Relaxed point defects in SrNb2O4 (Pbcm)

Each is one defect in a periodic cell, named by the atoms that it adds and removes. Nearby atoms may have rearranged, and its site needn't be the most stable one. Unless it was free, the lattice is the bulk crystal's, which may come from another functional.

Na in place of one Sr atom (NaNb64O128Sr31, charge -1), relaxed in r2SCAN:
224
Lattice="-10.1831 0 -11.7577 -10.1831 0 11.7577 -10.1831 12.5365 0" pbc="T T T"
Na -9.079 0.052 -10.279
O -12.667 1.81 -10.288
O -12.673 4.411 -10.288
Sr -16.287 6.319 -10.288
O -17.889 8.093 -10.287
O -17.881 10.697 -10.288
O -10.127 1.808 -8.806
Nb -13.516 3.131 -8.818
O -15.229 4.477 -8.846
O -15.322 8.063 -8.792
Nb -17.036 9.414 -8.823
O -20.41 10.719 -8.848
Sr -21.309 12.497 -7.461
O -12.67 1.847 -7.351
Nb -10.981 3.167 -7.354
Sr -14.269 6.224 -7.352
Nb -19.566 9.436 -7.352
Nb -16.074 3.168 -7.349
O -12.663 4.456 -7.349
O -17.871 8.12 -7.35
Nb -14.475 9.439 -7.349
O -17.889 10.718 -7.338
O -15.229 1.79 -5.906
O -10.137 1.793 -5.912
Nb -13.516 3.13 -5.881
Nb -8.428 3.136 -5.88
O -15.227 4.475 -5.853
O -10.138 4.478 -5.852
O -20.414 8.059 -5.905
O -15.318 8.059 -5.906
Nb -22.12 9.409 -5.882
Nb -17.03 9.401 -5.879
O -20.413 10.748 -5.86
O -15.322 10.747 -5.855
Sr -14.266 0.043 -4.405
Sr -9.19 0.043 -4.429
Sr -4.082 0.043 -4.412
O -17.756 1.811 -4.411
O -12.663 1.813 -4.406
O -7.573 1.811 -4.407
Nb -16.075 3.098 -4.409
Nb -10.983 3.098 -4.413
O -17.766 4.419 -4.412
O -12.676 4.416 -4.411
O -7.583 4.418 -4.408
Sr -21.373 6.312 -4.409
Sr -16.278 6.312 -4.41
Sr -11.19 6.312 -4.409
O -22.977 8.082 -4.41
O -17.887 8.078 -4.407
O -12.794 8.082 -4.407
Nb -19.566 9.368 -4.412
Nb -14.474 9.368 -4.41
O -22.965 10.684 -4.404
O -17.875 10.685 -4.408
O -12.782 10.684 -4.413
O -20.321 4.479 -2.968
O -15.229 4.478 -2.968
O -10.137 4.477 -2.967
O -25.505 10.747 -2.962
O -20.411 10.745 -2.967
O -15.32 10.746 -2.967
O -15.23 1.791 -2.911
O -10.137 1.791 -2.913
O -5.045 1.79 -2.912
Nb -18.612 3.136 -2.94
Nb -13.52 3.135 -2.939
Nb -8.427 3.134 -2.941
O -20.412 8.059 -2.912
O -15.319 8.061 -2.912
O -10.231 8.059 -2.912
Nb -22.122 9.402 -2.939
Nb -17.03 9.403 -2.94
Nb -11.937 9.409 -2.936
O -17.767 1.857 -1.482
O -12.674 1.852 -1.47
O -7.584 1.851 -1.47
Nb -21.164 3.168 -1.466
Nb -16.076 3.169 -1.47
Nb -10.983 3.17 -1.471
Nb -5.891 3.169 -1.47
O -17.754 4.454 -1.467
O -12.662 4.458 -1.47
O -7.571 4.457 -1.47
Sr -19.359 6.218 -1.466
Sr -14.269 6.226 -1.468
Sr -9.176 6.229 -1.469
O -22.965 8.119 -1.469
O -17.873 8.119 -1.47
O -12.782 8.119 -1.472
Nb -24.659 9.439 -1.468
Nb -19.565 9.437 -1.47
Nb -14.469 9.441 -1.469
Nb -9.383 9.436 -1.465
O -22.976 10.725 -1.468
O -17.886 10.725 -1.468
O -12.786 10.73 -1.465
Sr -21.371 12.493 -1.473
Sr -16.277 12.493 -1.472
Sr -26.495 12.494 -1.439
O -20.31 1.81 -0.013
O -15.226 1.789 -0.03
O -10.137 1.791 -0.028
O -5.047 1.789 -0.027
Nb -18.612 3.118 0.007
Nb -13.52 3.134 0
Nb -8.426 3.134 -0.001
Nb -3.332 3.131 -0.001
O -20.317 4.473 0.03
O -15.23 4.473 0.029
O -10.136 4.477 0.027
O -5.046 4.477 0.027
O -25.505 8.063 -0.025
O -20.412 8.058 -0.026
O -15.322 8.059 -0.028
O -10.223 8.061 -0.021
Nb -27.219 9.414 0.005
Nb -22.122 9.401 0.001
Nb -17.03 9.401 0
Nb -11.935 9.399 0.002
O -25.498 10.747 0.029
O -20.411 10.744 0.028
O -15.321 10.744 0.028
O -10.228 10.717 0.03
Sr -14.274 0.043 1.47
Sr -9.177 0.043 1.47
Sr -4.077 0.04 1.47
O -17.771 1.806 1.469
O -12.661 1.81 1.469
O -7.571 1.811 1.469
Nb -21.158 3.087 1.469
Nb -16.084 3.087 1.469
Nb -10.983 3.099 1.469
Nb -5.89 3.098 1.469
O -17.768 4.408 1.469
O -12.674 4.417 1.469
O -7.584 4.417 1.469
Sr -21.371 6.302 1.47
Sr -16.283 6.303 1.47
Sr -11.184 6.318 1.47
O -22.977 8.078 1.47
O -17.887 8.077 1.47
O -12.799 8.074 1.471
Nb -24.658 9.368 1.47
Nb -19.566 9.365 1.47
Nb -14.474 9.364 1.47
Nb -9.378 9.395 1.47
O -22.963 10.684 1.47
O -17.874 10.683 1.47
O -12.785 10.678 1.47
Nb -18.612 3.118 2.931
Nb -13.52 3.134 2.938
Nb -8.426 3.134 2.939
O -20.318 4.472 2.909
O -15.23 4.473 2.91
O -10.136 4.477 2.912
Nb -22.122 9.401 2.94
Nb -17.03 9.401 2.94
Nb -11.935 9.399 2.938
O -25.498 10.747 2.912
O -20.411 10.744 2.912
O -15.321 10.744 2.912
O -15.226 1.79 2.969
O -10.137 1.791 2.967
O -5.047 1.79 2.966
O -20.412 8.058 2.967
O -15.322 8.059 2.969
O -10.223 8.062 2.962
O -17.766 1.856 4.42
O -12.674 1.852 4.409
O -7.584 1.851 4.408
Nb -16.076 3.169 4.408
Nb -10.983 3.17 4.409
O -17.754 4.454 4.405
O -12.662 4.458 4.408
O -7.571 4.457 4.409
Sr -19.359 6.218 4.406
Sr -14.269 6.226 4.407
Sr -9.176 6.229 4.409
O -22.965 8.119 4.41
O -17.873 8.119 4.411
O -12.781 8.12 4.413
Nb -19.565 9.437 4.411
Nb -14.469 9.441 4.409
O -22.976 10.725 4.409
O -17.887 10.725 4.409
O -12.786 10.731 4.405
Sr -26.494 12.494 4.379
Sr -21.371 12.493 4.412
Sr -16.277 12.493 4.411
O -15.23 1.791 5.85
O -10.137 1.791 5.853
Nb -13.519 3.135 5.878
Nb -8.427 3.134 5.88
O -15.229 4.478 5.907
O -10.137 4.477 5.906
O -20.412 8.059 5.852
O -15.319 8.061 5.852
Nb -22.122 9.402 5.88
Nb -17.03 9.403 5.88
O -20.411 10.745 5.907
O -15.32 10.746 5.907
O -12.663 1.814 7.345
Nb -16.075 3.098 7.348
O -12.676 4.416 7.349
Sr -16.278 6.312 7.35
O -17.886 8.078 7.348
O -17.875 10.685 7.348
Sr -9.19 0.043 7.37
Nb -10.983 3.098 7.351
Nb -19.566 9.368 7.352
Nb -14.474 9.369 7.35
Nb -13.516 3.131 8.82
O -15.227 4.476 8.791
O -15.318 8.059 8.847
Nb -17.03 9.401 8.819
O -20.413 10.747 8.8
O -10.137 1.793 8.851
O -12.67 1.847 10.289
O -12.663 4.456 10.288
Sr -14.269 6.224 10.291
O -17.871 8.12 10.29
O -17.889 10.717 10.278
Sr -21.307 12.497 10.403
